Relaxed structures: Cu(111) on Na2O(111) (antifluorite structure)

The metal film is strained to fit the substrate, and the learned potential PET-MAD placed it. DFT then relaxed the substrate's upper half and the film's two nearest planes, with the rest of the film rigid.

The substrate's slab alone (18 Na and 9 O atoms), relaxed in r2SCAN+rVV10:
27
Lattice="-5.8101 3.3545 0 -5.8102 -3.3545 0 0 0 28.0476" pbc="T T F"
Na -5.812 -1.12 5.5
Na -7.748 2.235 5.5
Na -3.875 2.235 5.5
O -9.685 1.117 6.307
O -5.812 1.117 6.307
O -1.938 1.117 6.307
Na -7.748 -0.002 7.095
Na -3.875 -0.002 7.095
Na -5.812 3.353 7.095
Na -3.874 -2.237 8.681
Na -5.81 1.118 8.681
Na -1.937 1.118 8.681
O -7.747 0 9.472
O -3.873 0 9.472
O 0 0 9.472
Na -5.811 -1.119 10.263
Na -1.937 -1.119 10.263
Na -3.874 2.236 10.263
Na -7.749 -0.001 11.848
Na -3.875 -0.001 11.848
Na -0.002 -0.001 11.848
O -5.812 -1.12 12.636
O -7.749 2.234 12.636
O -3.875 2.234 12.636
Na -3.877 -2.238 13.443
Na -5.813 1.116 13.443
Na -1.94 1.116 13.443

The strained film alone (28 Cu atoms), relaxed in r2SCAN+rVV10:
28
Lattice="-5.8101 3.3545 0 -5.8102 -3.3545 0 0 0 28.0476" pbc="T T F"
Cu -3.322 -1.496 15.657
Cu -5.812 -1.017 15.657
Cu -8.302 -0.538 15.657
Cu -10.792 -0.058 15.657
Cu -1.662 0.421 15.657
Cu -4.152 0.9 15.657
Cu -6.642 1.379 15.657
Cu -4.706 -1.975 17.688
Cu -7.196 -1.496 17.688
Cu -9.686 -1.017 17.688
Cu -3.046 -0.059 17.688
Cu -5.536 0.421 17.688
Cu -8.026 0.9 17.688
Cu -6.366 2.817 17.688
Cu -6.09 -2.454 19.73
Cu -1.94 -1.017 19.73
Cu -4.43 -0.538 19.73
Cu -6.92 -0.058 19.73
Cu -9.41 0.421 19.73
Cu -2.77 1.379 19.73
Cu -5.26 1.858 19.73
Cu -3.323 -1.496 21.786
Cu -5.813 -1.017 21.786
Cu -8.303 -0.538 21.786
Cu -10.794 -0.059 21.786
Cu -1.663 0.421 21.786
Cu -4.153 0.9 21.786
Cu -6.643 1.379 21.786
